Relaxed structures from a DFT study of these cases:
- an O vacancy with 2 N in place of 2 O beside it near the interface of amorphous HfO2 on amorphous In2O3
- an O vacancy near the interface of amorphous HfO2 on amorphous In2O3

They can include metastable forms and reference structures, such as a clean host or a free molecule. Learned potentials proposed many of the starting structures, and made any amorphous part.

A periodic cell (Hf40In52N2O155), relaxed in r2SCAN:
249
Lattice="11 0 0 0 11 0 0 0 26.2338" pbc="T T T"
O 10.906 9.482 0.023
Hf 5.391 5.469 0.153
O 9.534 7.18 0.304
Hf 7.748 8.18 0.261
O 5.836 9.491 0.251
O 10.957 4.551 0.401
O 1.082 0.857 0.535
In 9.822 0.202 0.64
O 3.794 6.516 0.556
In 1.725 5.714 0.718
O 7.72 0.851 0.752
O 2.715 3.702 0.992
O 2.793 9.714 1.105
In 5.716 0.368 1.393
In 0.751 2.889 1.378
In 4.329 8.341 1.427
O 3.782 1.314 1.601
O 8.689 9.376 1.74
O 9.899 1.954 1.884
O 6.561 7.491 1.861
In 7.932 2.844 1.988
O 5.542 4.695 1.977
In 10.696 8.379 1.956
O 1.475 7.322 2.131
In 2.117 0.188 2.43
O 6.084 2.072 2.63
In 4.192 3.15 2.695
O 8.332 4.774 2.747
O 1.026 4.801 2.871
O 0.213 10.23 3.099
O 1.345 1.983 3.268
In 6.638 5.901 3.3
O 5.589 10.216 3.252
O 4.18 7.617 3.399
In 7.4 9.083 3.384
In 10.135 5.303 3.582
In 2.349 6.53 3.828
O 10.065 7.427 3.78
In 10.257 1.427 3.914
O 8.226 2.057 4.091
O 3.475 4.625 4.21
O 2.66 10.667 4.511
In 6.31 1.008 4.567
O 4.278 2.14 4.648
In 1.586 3.627 4.63
O 7.259 7.432 4.619
O 10.442 3.426 4.76
In 4.2 9.193 4.801
O 7.846 10.439 4.905
In 0.83 9.709 5.089
O 6.403 4.952 5.218
O 2.254 8.11 5.36
In 8.299 3.513 5.617
O 9.18 5.431 5.631
O 1.227 5.618 5.586
O 10.595 0.476 5.708
In 9.247 7.464 5.748
In 4.757 3.842 5.874
In 3.154 1 6.155
O 6.598 2.454 6.211
O 5.041 10.902 6.167
O 1.699 2.57 6.434
In 6.322 6.65 6.511
O 4.819 8.131 6.493
O 10.518 8.936 6.53
In 8.898 10.406 6.688
In 10.74 4.823 6.989
In 2.518 6.728 6.995
O 4.332 5.557 7.237
O 7.822 8.096 7.156
In 0.182 1.594 7.52
O 4.131 2.525 7.492
O 9.509 3.14 7.487
O 1.835 10.928 7.612
In 5.94 1.457 7.878
In 5.645 9.511 7.856
O 7.342 10.803 8.039
O 10.077 6.495 8.111
O 1.565 4.98 8.168
O 10.051 0.098 8.41
O 7.1 5.396 8.432
In 0.407 9.319 8.604
O 1.735 7.68 8.666
In 2.834 3.509 8.8
O 4.643 0.068 9.015
In 8.281 7.22 9.087
O 5.984 7.866 9.057
In 5.141 5.907 9.271
O 1.337 2.13 9.384
In 8.276 3.746 9.493
In 2.631 0.375 9.622
O 6.793 2.196 9.573
In 0.536 6.064 9.653
O 9.639 8.882 9.715
O 10.193 4.481 10.031
In 8.561 10.929 9.993
O 4.272 4.209 10.07
O 1.53 9.859 10.453
O 9.272 1.878 10.723
O 6.646 10.242 10.836
In 5.561 1.085 10.921
N 4.156 7.002 11.01
In 0.149 2.905 11.068
N 7.872 7.298 11.211
In 5.958 8.26 11.221
O 3.543 1.365 11.255
O 7.493 4.29 11.435
O 1.672 4.588 11.43
O 0.605 7.131 11.439
In 2.442 8.252 11.42
In 9.73 8.27 11.815
In 3.691 5.144 11.942
O 9.006 10.306 12.053
In 8.205 2.657 12.481
O 6.645 1.278 12.639
O 0.884 1.595 12.685
In 7.846 5.853 12.753
O 10.196 3.735 12.915
In 0.332 5.49 12.932
In 2.949 2.219 13.097
O 4.513 3.592 13.089
In 10.505 0.019 13.251
O 5.803 8.855 13.261
In 7.231 10.36 13.266
O 9.636 6.755 13.428
O 3.078 8.774 13.365
O 0.102 9.051 13.38
O 9.253 1.563 14.022
O 3.992 5.96 14.126
O 1.645 3.843 14.168
O 7.263 3.535 14.292
O 6.631 6.076 14.444
O 3.613 0.863 14.509
Hf 0.104 2.615 14.606
In 2.208 10.22 14.584
Hf 4.56 7.988 14.669
Hf 5.418 4.269 14.801
O 0.82 6.351 14.779
O 8.653 9.156 14.753
O 0.555 0.497 15.082
Hf 10.45 7.993 15.095
O 6.914 0.326 15.194
Hf 2.459 5.444 15.533
Hf 7.945 2.165 15.66
O 9.708 3.589 15.704
O 1.218 8.764 15.721
O 3.606 3.762 15.905
O 6.111 8.335 15.902
O 3.829 9.661 15.94
Hf 4.891 0.522 16.137
O 5.902 2.537 16.268
O 9.239 6.465 16.254
O 3.37 7.104 16.312
Hf 7.177 6.797 16.399
Hf 8.09 10.025 16.503
O 9.168 0.781 16.587
O 0.911 2.385 16.581
O 5.75 5.297 16.646
O 10.086 9.371 16.923
Hf 9.395 4.701 17.315
Hf 0.125 0.665 17.35
O 1.788 4.991 17.386
Hf 2.307 8.466 17.361
O 8.049 3.173 17.523
O 6.194 10.607 17.454
O 3.669 1.077 17.591
Hf 2.582 3.04 17.628
O 7.856 8.3 17.754
O 1.545 10.326 17.904
Hf 6.245 3.935 17.987
O 7.635 5.578 18.239
O 0.697 7.43 18.15
O 4.411 3.371 18.538
O 10.634 4.394 18.792
Hf 9.935 8.553 18.797
O 8.457 10.323 18.812
O 1.528 1.599 18.931
O 10.124 1.451 19.024
Hf 6.559 9.602 19.111
O 3.219 8.944 19.205
Hf 2.938 0.07 19.364
Hf 1.238 5.76 19.377
O 5.852 7.763 19.429
O 2.139 3.812 19.632
O 3.19 6.165 19.622
O 9.092 7.099 19.894
O 4.974 10.674 19.897
Hf 0.258 2.846 20.108
O 6.14 4.412 20.078
Hf 7.159 6.334 20.225
O 10.493 9.805 20.256
Hf 8.954 0.525 20.407
Hf 4.091 3.602 20.499
O 7.214 1.723 20.58
Hf 4.049 7.579 20.564
O 0.548 7.34 20.69
O 3.668 1.636 20.789
O 7.181 10.163 21.057
O 0.309 4.844 21.185
O 1.946 10.657 21.202
O 9.594 2.415 21.313
O 8.442 5.064 21.31
Hf 5.635 0.704 21.523
O 5.508 6.571 21.601
Hf 0.859 9.021 21.748
Hf 7.467 3.408 21.814
Hf 9.91 6.467 21.843
O 1.088 2.384 21.984
O 3.205 4.653 21.961
O 7.828 7.532 21.984
O 5.386 2.795 22.134
O 2.807 7.947 22.109
O 9.337 0.049 22.359
O 10.025 8.458 22.66
O 4.271 10.841 22.714
Hf 2.495 0.995 22.799
Hf 8.052 9.492 22.875
Hf 1.32 4.377 23.017
O 6.514 4.686 23.246
Hf 10.246 1.699 23.264
O 0.556 6.352 23.279
Hf 6.623 6.699 23.448
O 6.789 0.236 23.501
O 8.231 2.661 23.473
Hf 4.459 4.324 23.56
O 6.195 8.73 23.672
O 0.837 0.499 23.806
O 2.988 2.76 23.795
O 1.175 8.938 23.846
O 9.071 6.245 23.918
O 10.754 3.572 23.999
Hf 2.66 7.239 24.083
O 4.683 6.309 24.161
O 2.539 5.174 24.446
Hf 5.058 10.243 24.532
Hf 10.473 7.816 24.713
O 3.165 0.383 24.842
O 8.602 8.999 24.815
O 3.545 8.861 24.942
O 9.376 1.035 25.01
Hf 7.447 1.693 25.08
In 9.392 4.666 25.289
O 4.946 3.783 25.467
Hf 1.791 10.069 25.537
O 5.494 1.083 25.562
O 6.889 6.55 25.577
O 1.27 7.285 25.628
In 3.51 2.198 25.87
O 7.86 3.494 26.115

A periodic cell (Hf40In52N2O155), relaxed in r2SCAN:
249
Lattice="11 0 0 0 11 0 0 0 26.2338" pbc="T T T"
O 10.909 9.508 0.034
O 9.543 7.158 0.238
Hf 7.73 8.219 0.205
O 5.899 9.511 0.207
Hf 5.505 5.544 0.294
O 0.045 4.613 0.41
In 9.878 0.267 0.615
O 1.104 0.845 0.583
In 1.817 5.777 0.647
O 3.883 6.571 0.628
O 7.77 0.894 0.743
O 2.753 3.729 1.011
O 2.859 9.677 1.143
In 5.764 0.375 1.367
In 0.8 2.946 1.434
O 3.806 1.303 1.596
In 4.442 8.382 1.596
O 8.69 9.326 1.695
O 6.526 7.348 1.761
O 9.939 2.013 1.884
In 7.961 2.892 2.03
In 10.695 8.344 1.952
O 5.601 4.656 2.063
O 1.478 7.277 2.18
In 2.156 0.154 2.466
O 6.124 2.044 2.635
In 4.21 3.116 2.691
O 1.03 4.76 2.929
O 8.322 4.799 2.873
O 5.609 10.081 3.097
O 0.222 10.184 3.089
O 1.39 1.951 3.301
In 7.447 9.042 3.332
In 6.58 5.904 3.435
O 4.263 7.51 3.538
In 10.163 5.311 3.66
O 9.99 7.44 3.803
In 10.297 1.424 3.901
In 2.38 6.448 3.866
O 8.268 2.045 4.088
O 3.522 4.527 4.198
In 6.343 0.92 4.508
O 2.678 10.509 4.498
O 4.313 2.009 4.606
O 7.142 7.503 4.646
In 1.614 3.594 4.677
O 10.472 3.397 4.804
O 7.927 10.429 4.799
In 4.252 9.019 5.017
In 0.818 9.562 5.058
O 6.44 4.87 5.331
O 2.278 8.024 5.424
In 8.31 3.484 5.639
O 1.294 5.56 5.632
O 10.708 0.442 5.671
O 9.221 5.409 5.708
In 4.82 3.619 5.846
In 8.993 7.446 5.755
O 5.087 10.75 6.024
In 3.189 0.852 6.089
O 6.685 2.261 6.234
O 1.859 2.542 6.473
O 10.381 8.866 6.483
In 8.985 10.507 6.565
O 4.697 7.901 6.831
In 10.78 4.832 7.042
In 6.11 6.238 6.963
In 2.647 6.667 7.098
O 4.227 5.122 7.241
O 9.658 2.978 7.428
O 7.628 7.687 7.352
In 0.316 1.512 7.51
O 4.251 2.223 7.521
O 1.825 10.846 7.542
In 5.969 1.025 7.748
O 7.383 10.437 7.883
O 1.59 4.956 8.206
O 10.173 6.489 8.211
O 7.354 4.73 8.296
In 5.848 8.974 8.297
O 10.061 0.042 8.382
In 2.971 3.503 8.541
In 0.293 9.165 8.596
O 1.727 7.66 8.686
O 4.587 10.71 8.919
O 5.987 6.918 9.184
In 8.384 6.894 9.205
In 8.553 3.231 9.309
O 1.456 2.123 9.358
In 2.585 0.27 9.519
O 6.997 1.559 9.542
In 0.649 6.012 9.736
O 9.522 8.772 9.745
In 5.961 4.878 9.832
O 10.238 4.369 9.885
In 8.515 10.748 9.882
O 4.172 4.025 10.177
O 6.561 9.573 10.339
O 1.346 9.896 10.442
In 5.524 0.415 10.759
O 9.399 1.735 10.769
In 0.214 2.954 11.032
O 7.399 4.024 11.142
O 3.595 0.987 11.24
N 3.913 7.148 11.218
N 7.911 6.894 11.329
O 1.573 4.655 11.421
In 5.933 7.781 11.37
O 0.516 7.164 11.472
In 2.278 8.42 11.593
In 3.548 5.242 11.878
In 9.619 8.207 11.862
O 8.846 10.245 12.035
In 7.972 2.358 12.295
O 6.534 0.873 12.458
O 0.927 1.774 12.677
O 9.983 3.98 12.836
In 3.101 2.127 12.893
In 8.179 5.396 12.882
In 0.358 5.583 13.009
In 10.479 0.121 13.081
O 4.381 3.728 13.076
O 5.766 8.803 13.229
O 0.026 9.159 13.338
O 3.014 9.045 13.462
In 7.249 10.182 13.489
O 9.658 6.838 13.551
O 9.227 1.643 13.895
O 7.156 3.457 14.002
O 1.489 4.082 14.227
O 4.104 6.086 14.257
O 3.625 1.031 14.543
O 6.91 5.941 14.509
Hf 0.077 2.727 14.588
Hf 4.436 8.146 14.71
In 2.17 10.45 14.703
Hf 5.388 4.392 14.785
O 0.932 6.602 14.75
O 8.622 9.203 14.883
O 0.471 0.631 15.002
Hf 10.478 8.094 15.102
O 6.92 0.452 15.199
Hf 7.937 2.316 15.579
O 9.629 3.733 15.613
Hf 2.467 5.573 15.566
O 1.181 8.95 15.763
O 3.577 3.877 15.903
O 6.052 8.37 15.853
O 3.82 9.835 16.006
Hf 4.887 0.667 16.166
O 5.908 2.708 16.193
O 9.334 6.612 16.324
Hf 7.207 6.908 16.352
O 3.313 7.268 16.353
O 0.869 2.497 16.549
O 9.154 0.994 16.551
O 5.721 5.443 16.636
Hf 8.119 10.225 16.592
O 10.124 9.674 17.026
Hf 9.397 4.813 17.304
Hf 0.086 0.782 17.381
O 1.748 5.114 17.388
Hf 2.268 8.614 17.408
O 8.018 3.309 17.46
O 6.19 10.729 17.456
O 3.683 1.245 17.61
Hf 2.557 3.166 17.634
O 7.882 8.448 17.732
O 1.587 10.504 17.892
Hf 6.227 4.085 17.966
O 7.644 5.701 18.206
O 0.667 7.571 18.164
O 4.386 3.538 18.529
O 10.614 4.501 18.797
Hf 9.927 8.673 18.811
O 8.41 10.49 18.823
O 1.51 1.743 18.924
O 10.11 1.57 19.035
Hf 6.536 9.728 19.132
O 3.208 9.089 19.222
Hf 2.936 0.215 19.387
Hf 1.214 5.881 19.394
O 5.853 7.881 19.398
O 2.127 3.945 19.643
O 3.162 6.3 19.605
O 9.085 7.211 19.894
O 4.971 10.804 19.907
Hf 0.252 2.97 20.13
O 6.144 4.526 20.057
Hf 7.163 6.446 20.208
O 10.479 9.925 20.255
Hf 8.937 0.653 20.433
Hf 4.09 3.733 20.511
Hf 4.047 7.699 20.542
O 7.208 1.841 20.596
O 0.54 7.456 20.693
O 3.667 1.768 20.781
O 7.175 10.273 21.067
O 0.298 4.958 21.197
O 1.933 10.793 21.201
O 9.591 2.532 21.324
O 8.433 5.175 21.298
Hf 5.632 0.826 21.55
O 5.508 6.681 21.549
Hf 7.458 3.525 21.83
Hf 0.862 9.141 21.752
Hf 9.903 6.573 21.851
O 1.097 2.516 21.998
O 3.205 4.762 21.993
O 7.826 7.638 21.979
O 5.379 2.905 22.14
O 2.805 8.084 22.073
O 9.332 0.162 22.369
O 10.032 8.566 22.654
O 4.264 10.959 22.727
Hf 2.478 1.097 22.834
Hf 8.058 9.595 22.878
Hf 1.318 4.484 23.043
O 6.492 4.794 23.231
Hf 10.243 1.827 23.277
O 0.612 6.478 23.272
Hf 6.575 6.806 23.409
O 6.792 0.338 23.508
O 8.212 2.759 23.481
Hf 4.457 4.426 23.614
O 6.198 8.837 23.648
O 0.816 0.626 23.797
O 3.007 2.847 23.831
O 1.186 9.06 23.836
O 9.137 6.333 23.888
O 10.739 3.703 24.009
Hf 2.669 7.337 24.036
O 4.633 6.443 24.058
O 2.526 5.267 24.507
Hf 5.062 10.323 24.533
Hf 10.499 7.91 24.697
O 8.619 9.069 24.808
O 3.15 0.44 24.878
O 3.569 8.937 24.901
O 9.392 1.143 25.013
Hf 7.47 1.799 25.104
In 9.426 4.841 25.378
O 4.975 3.916 25.518
O 6.904 6.594 25.495
O 5.511 1.167 25.574
O 1.331 7.431 25.637
Hf 1.841 10.066 25.607
In 3.553 2.257 25.887
O 7.896 3.597 26.16

A periodic cell (Hf40In52N2O155), relaxed in r2SCAN:
249
Lattice="11 0 0 0 11 0 0 0 26.2338" pbc="T T T"
O 10.887 9.502 0.018
Hf 7.718 8.165 0.21
Hf 5.569 5.503 0.326
O 9.527 7.16 0.262
O 5.849 9.489 0.253
O 10.997 4.592 0.415
O 3.89 6.482 0.539
In 9.845 0.247 0.632
O 1.072 0.841 0.578
In 1.811 5.719 0.575
O 7.737 0.886 0.75
O 2.722 3.696 0.999
O 2.808 9.678 1.127
In 5.731 0.356 1.39
In 0.767 2.924 1.423
In 4.347 8.31 1.452
O 3.78 1.284 1.598
O 6.493 7.228 1.662
O 8.666 9.341 1.676
O 9.909 1.999 1.894
In 10.712 8.326 1.907
In 7.928 2.875 2.036
O 5.572 4.624 2.102
O 1.498 7.247 2.094
In 2.126 0.152 2.459
O 6.096 2.03 2.643
In 4.186 3.08 2.7
O 1.006 4.751 2.909
O 8.248 4.744 2.992
O 0.198 10.186 3.064
O 5.613 10.152 3.212
O 1.369 1.95 3.298
In 7.476 9.149 3.337
O 4.252 7.495 3.422
In 6.49 5.939 3.459
In 10.138 5.333 3.605
In 2.355 6.436 3.801
O 10.03 7.458 3.766
In 10.279 1.424 3.917
O 8.242 2.006 4.084
O 3.498 4.506 4.181
O 7.155 7.562 4.532
O 2.666 10.541 4.508
In 6.329 0.937 4.552
O 4.324 1.984 4.649
In 1.575 3.597 4.664
O 10.433 3.41 4.779
In 4.224 9.034 4.883
O 7.895 10.438 4.906
In 0.774 9.558 5.027
O 2.229 8.031 5.301
O 6.396 4.982 5.409
In 8.271 3.558 5.522
O 9.206 5.457 5.644
O 1.283 5.574 5.583
O 10.697 0.447 5.688
In 8.955 7.487 5.696
In 4.788 3.685 5.826
In 3.178 0.85 6.134
O 6.668 2.352 6.22
O 5.084 10.683 6.178
O 1.824 2.557 6.462
O 10.367 8.876 6.479
In 8.974 10.509 6.647
O 4.599 7.895 6.662
In 10.743 4.902 6.973
In 2.608 6.717 7.021
In 6.01 6.308 7.14
O 4.147 5.155 7.248
O 7.596 7.823 7.231
O 9.634 3.057 7.411
In 0.3 1.548 7.516
O 4.198 2.305 7.491
O 1.85 10.888 7.611
In 5.95 1.222 7.809
In 5.726 9.229 7.974
O 7.388 10.678 8.034
O 1.5 5 8.166
O 10.02 6.422 8.242
O 10.087 0.074 8.405
In 2.886 3.569 8.492
O 7.258 4.96 8.508
O 1.655 7.673 8.595
In 0.349 9.26 8.599
O 4.638 10.866 9.008
O 5.936 7.463 9.086
In 8.23 7.048 9.176
In 8.662 3.403 9.287
O 1.434 2.152 9.36
O 6.616 2.204 9.549
In 2.617 0.341 9.611
In 0.58 6.069 9.692
O 9.567 8.8 9.725
In 5.953 4.217 9.95
O 10.29 4.396 10.039
In 8.598 10.731 9.983
O 4.002 4.128 10.165
O 1.369 9.933 10.464
O 9.288 1.783 10.631
O 6.68 9.941 10.658
In 5.54 0.683 10.864
In 0.272 2.904 11.076
N 3.842 7.268 11.222
In 5.834 8.001 11.214
O 3.585 1.161 11.32
O 7.504 4.167 11.322
N 7.819 7.112 11.302
O 1.611 4.631 11.489
O 0.489 7.133 11.461
In 2.186 8.461 11.714
In 9.627 8.207 11.848
In 3.555 5.361 11.897
O 8.99 10.28 12.082
In 8.197 2.508 12.399
O 6.67 1.1 12.507
O 0.925 1.654 12.707
In 7.957 5.651 12.846
O 10.106 3.773 12.87
In 3.038 2.292 13.015
O 4.478 3.79 13.025
In 0.312 5.504 12.978
In 10.539 0.02 13.235
O 5.795 8.83 13.241
O 0.115 9.041 13.318
In 7.255 10.261 13.362
O 9.63 6.763 13.514
O 3.056 9.064 13.525
O 9.266 1.577 13.989
O 7.223 3.537 14.124
O 1.593 3.952 14.195
O 4.077 6.086 14.239
O 6.782 6.043 14.517
O 3.655 1.072 14.572
Hf 0.099 2.679 14.604
O 0.883 6.484 14.75
Hf 4.508 8.137 14.695
Hf 5.404 4.386 14.795
O 8.698 9.242 14.803
In 2.244 10.466 14.775
O 0.506 0.583 15.088
Hf 10.489 8.052 15.103
O 6.927 0.421 15.19
Hf 7.947 2.279 15.613
O 9.681 3.697 15.645
Hf 2.483 5.555 15.558
O 1.203 8.894 15.737
O 3.605 3.866 15.902
O 6.103 8.411 15.889
O 3.862 9.82 16.04
Hf 4.926 0.662 16.18
O 5.918 2.67 16.234
O 9.294 6.583 16.297
Hf 7.191 6.897 16.401
O 3.339 7.238 16.352
Hf 8.125 10.168 16.548
O 9.154 0.94 16.592
O 0.891 2.469 16.582
O 5.732 5.415 16.663
O 10.127 9.595 16.998
Hf 9.408 4.792 17.3
Hf 0.093 0.76 17.397
O 1.769 5.088 17.386
Hf 2.277 8.576 17.394
O 8.042 3.289 17.478
O 6.236 10.743 17.477
O 3.695 1.224 17.627
Hf 2.57 3.141 17.642
O 7.895 8.422 17.743
O 1.591 10.474 17.875
Hf 6.243 4.05 17.983
O 0.672 7.533 18.144
O 7.652 5.677 18.228
O 4.398 3.519 18.54
O 10.625 4.485 18.794
Hf 9.938 8.658 18.816
O 8.451 10.443 18.838
O 1.514 1.71 18.944
O 10.108 1.564 19.05
Hf 6.563 9.71 19.129
O 3.198 9.069 19.212
Hf 2.944 0.19 19.376
Hf 1.224 5.857 19.38
O 5.859 7.865 19.378
O 2.135 3.919 19.644
O 3.168 6.283 19.597
O 9.081 7.208 19.904
O 4.975 10.764 19.914
Hf 0.254 2.951 20.133
O 6.154 4.496 20.073
Hf 7.166 6.427 20.207
O 10.507 9.919 20.255
Hf 8.945 0.632 20.439
Hf 4.099 3.711 20.517
Hf 4.046 7.693 20.521
O 7.213 1.822 20.603
O 0.534 7.441 20.666
O 3.683 1.743 20.78
O 7.181 10.26 21.073
O 0.3 4.936 21.192
O 1.944 10.776 21.208
O 9.592 2.514 21.343
O 8.441 5.157 21.298
Hf 5.632 0.807 21.544
O 5.503 6.667 21.517
Hf 0.867 9.121 21.738
Hf 7.462 3.512 21.835
Hf 9.915 6.553 21.841
O 1.099 2.489 21.998
O 3.205 4.741 21.992
O 7.818 7.619 21.993
O 2.807 8.082 22.057
O 5.383 2.883 22.151
O 9.335 0.141 22.381
O 10.03 8.546 22.645
O 4.268 10.949 22.734
Hf 2.478 1.081 22.828
Hf 8.056 9.575 22.884
Hf 1.327 4.464 23.029
O 6.482 4.793 23.217
O 0.653 6.473 23.229
Hf 10.242 1.805 23.289
Hf 6.518 6.812 23.383
O 6.795 0.334 23.526
O 8.217 2.775 23.509
Hf 4.457 4.41 23.618
O 6.177 8.841 23.648
O 0.821 0.612 23.82
O 3.007 2.834 23.823
O 1.176 9.052 23.825
O 9.205 6.302 23.895
O 10.758 3.676 24.01
O 4.588 6.445 23.983
Hf 2.647 7.323 24.016
O 2.511 5.244 24.517
Hf 5.044 10.317 24.538
Hf 10.488 7.888 24.687
O 8.597 9.033 24.805
O 3.146 0.437 24.875
O 3.546 8.924 24.916
O 9.376 1.135 25.027
Hf 7.449 1.78 25.105
In 9.407 4.778 25.34
O 6.904 6.568 25.435
O 4.984 3.898 25.517
O 5.495 1.146 25.588
O 1.299 7.398 25.615
Hf 1.803 10.085 25.575
In 3.55 2.253 25.882
O 7.85 3.606 26.181

A periodic cell (Hf40In52N2O155, charge +1, net moment 1 μB), relaxed in r2SCAN:
249
Lattice="11 0 0 0 11 0 0 0 26.2338" pbc="T T T"
O 10.924 9.514 0.033
Hf 5.373 5.523 0.133
Hf 7.746 8.239 0.232
O 5.873 9.519 0.243
O 9.541 7.204 0.287
O 0.011 4.605 0.396
O 1.111 0.882 0.549
In 9.852 0.243 0.643
O 3.817 6.59 0.643
O 7.742 0.904 0.769
In 1.747 5.788 0.755
O 2.748 3.756 0.987
O 2.843 9.729 1.131
In 5.736 0.408 1.381
In 0.788 2.938 1.377
In 4.405 8.402 1.547
O 3.803 1.353 1.595
O 8.697 9.402 1.714
O 9.936 2.005 1.877
O 5.61 4.712 1.934
O 6.587 7.531 1.887
In 7.967 2.88 1.988
In 10.668 8.398 1.974
O 1.454 7.364 2.199
In 2.141 0.21 2.439
O 6.112 2.107 2.65
In 4.22 3.2 2.656
O 8.429 4.811 2.718
O 1.061 4.824 2.884
O 0.202 10.258 3.077
O 5.582 10.197 3.179
O 1.377 2.014 3.273
In 6.73 5.892 3.252
In 7.403 9.084 3.346
O 4.224 7.652 3.524
In 10.195 5.352 3.635
O 9.995 7.479 3.838
In 10.307 1.491 3.904
In 2.388 6.551 3.862
O 8.279 2.105 4.102
O 3.541 4.65 4.177
In 6.319 1 4.513
O 2.614 10.65 4.507
O 4.22 2.14 4.601
In 1.674 3.642 4.634
O 7.202 7.467 4.652
O 10.535 3.461 4.827
O 7.868 10.462 4.819
In 4.186 9.232 4.922
In 0.778 9.643 5.044
O 6.452 4.894 5.14
O 2.236 8.129 5.404
O 9.209 5.417 5.648
O 1.329 5.62 5.601
O 10.657 0.488 5.674
In 8.302 3.516 5.662
In 4.828 3.734 5.819
In 9.104 7.438 5.846
O 5.038 10.929 6.033
In 3.14 0.974 6.119
O 6.63 2.373 6.227
In 6.097 6.634 6.323
O 1.771 2.618 6.513
O 10.384 8.936 6.504
In 8.933 10.535 6.57
O 4.675 8.137 6.703
In 10.812 4.78 6.951
In 2.622 6.77 7.049
O 4.445 5.401 7.154
O 7.573 7.714 7.36
In 0.226 1.53 7.523
O 4.229 2.428 7.521
O 9.593 3.03 7.46
O 1.802 10.916 7.571
In 5.92 1.139 7.752
O 7.329 10.527 7.88
O 1.643 5 8.143
O 10.159 6.47 8.078
O 7.406 4.913 8.35
In 5.795 9.098 8.297
O 10.013 0.048 8.382
In 2.781 3.396 8.633
In 0.275 9.204 8.597
O 1.719 7.687 8.674
O 4.547 10.828 8.929
In 5.536 5.186 9.083
In 8.367 6.825 9.142
O 5.621 7.239 9.299
O 1.334 2.079 9.401
In 8.431 3.353 9.425
O 6.914 1.684 9.528
In 2.547 0.256 9.578
In 0.624 6.008 9.654
O 9.501 8.758 9.688
O 10.227 4.406 9.921
In 8.488 10.775 9.897
O 4.098 4.21 10.054
O 6.548 9.727 10.368
O 1.285 9.903 10.468
O 9.344 1.715 10.743
In 5.496 0.577 10.777
In 0.135 2.918 11.071
O 3.549 1.13 11.239
N 7.883 6.934 11.241
O 7.444 4.016 11.259
In 5.963 7.88 11.331
O 1.61 4.593 11.392
O 0.458 7.082 11.413
N 3.813 7.244 11.497
In 9.582 8.169 11.789
In 1.993 8.496 11.834
In 3.582 5.173 11.891
O 8.871 10.198 12.047
In 7.988 2.349 12.349
O 6.547 0.862 12.487
O 0.884 1.684 12.684
In 8.108 5.402 12.769
O 10.029 3.871 12.86
In 0.347 5.486 12.94
In 3.01 2.15 12.996
In 10.485 0.032 13.12
O 4.414 3.67 13.058
O 5.798 8.748 13.237
O 0.152 9.063 13.216
O 9.646 6.779 13.481
O 3.057 9.037 13.526
In 7.261 10.165 13.482
O 9.228 1.572 13.927
O 7.149 3.393 14.082
O 1.55 3.947 14.18
O 4.103 6.05 14.194
O 6.909 5.913 14.465
O 3.627 0.99 14.583
Hf 0.069 2.651 14.59
O 0.959 6.505 14.647
Hf 4.474 8.101 14.74
Hf 5.419 4.336 14.772
O 8.737 9.204 14.849
In 2.195 10.412 14.818
O 0.458 0.538 15.018
Hf 10.487 7.97 15.04
O 6.939 0.385 15.215
Hf 2.482 5.497 15.534
Hf 7.944 2.254 15.613
O 9.649 3.672 15.63
O 6.117 8.336 15.842
O 1.164 8.83 15.75
O 3.602 3.827 15.882
O 3.856 9.762 16.043
Hf 4.922 0.629 16.19
O 5.915 2.634 16.242
O 9.368 6.556 16.28
Hf 7.24 6.844 16.333
O 3.328 7.193 16.333
O 0.891 2.418 16.539
O 9.164 0.94 16.58
O 5.751 5.392 16.608
Hf 8.154 10.16 16.6
O 10.159 9.67 17.094
Hf 9.412 4.757 17.307
Hf 0.092 0.706 17.4
O 1.744 5.053 17.353
Hf 2.272 8.524 17.415
O 8.036 3.261 17.483
O 6.216 10.666 17.464
O 3.705 1.199 17.628
Hf 2.558 3.098 17.621
O 7.919 8.379 17.718
O 1.647 10.441 17.827
Hf 6.24 4.042 17.964
O 7.662 5.661 18.195
O 0.669 7.498 18.175
O 4.388 3.515 18.505
O 10.622 4.438 18.796
Hf 9.942 8.615 18.833
O 8.408 10.417 18.845
O 1.508 1.658 18.922
O 10.109 1.507 19.046
Hf 6.54 9.658 19.136
O 3.19 9.005 19.239
Hf 2.944 0.138 19.378
Hf 1.219 5.814 19.397
O 5.852 7.81 19.417
O 2.126 3.871 19.616
O 3.167 6.234 19.604
O 9.081 7.155 19.909
O 4.971 10.731 19.899
Hf 0.253 2.901 20.127
O 6.152 4.479 20.053
Hf 7.163 6.391 20.227
O 10.499 9.872 20.265
Hf 8.931 0.598 20.436
Hf 4.091 3.667 20.483
O 7.205 1.783 20.589
Hf 4.047 7.622 20.57
O 0.539 7.398 20.701
O 3.673 1.703 20.767
O 7.164 10.214 21.075
O 0.309 4.902 21.188
O 1.945 10.722 21.201
O 9.586 2.479 21.326
O 8.44 5.122 21.314
Hf 5.63 0.765 21.538
O 5.511 6.624 21.605
Hf 7.468 3.465 21.825
Hf 0.867 9.079 21.763
O 3.204 4.706 21.948
Hf 9.901 6.526 21.861
O 1.089 2.443 21.989
O 7.828 7.589 21.988
O 5.381 2.859 22.123
O 2.806 7.995 22.108
O 9.33 0.106 22.37
O 10.031 8.517 22.667
O 4.267 10.895 22.717
Hf 2.484 1.043 22.815
Hf 8.052 9.547 22.885
Hf 1.317 4.43 23.029
O 6.515 4.736 23.245
Hf 10.243 1.758 23.28
O 0.551 6.404 23.298
O 6.785 0.285 23.5
O 8.221 2.697 23.473
Hf 6.639 6.741 23.456
Hf 4.459 4.37 23.552
O 6.212 8.771 23.693
O 0.828 0.553 23.802
O 2.988 2.808 23.796
O 9.058 6.304 23.918
O 1.19 8.991 23.852
O 10.743 3.636 24.003
Hf 2.67 7.289 24.084
O 4.695 6.352 24.186
O 2.552 5.226 24.44
Hf 5.066 10.285 24.535
Hf 10.491 7.877 24.722
O 8.627 9.062 24.821
O 3.163 0.419 24.852
O 3.564 8.903 24.931
O 9.383 1.084 25.02
Hf 7.459 1.75 25.093
In 9.413 4.758 25.331
O 4.955 3.822 25.451
O 5.506 1.123 25.567
O 6.895 6.589 25.59
O 1.304 7.353 25.645
Hf 1.826 10.08 25.577
In 3.523 2.237 25.866
O 7.895 3.54 26.118
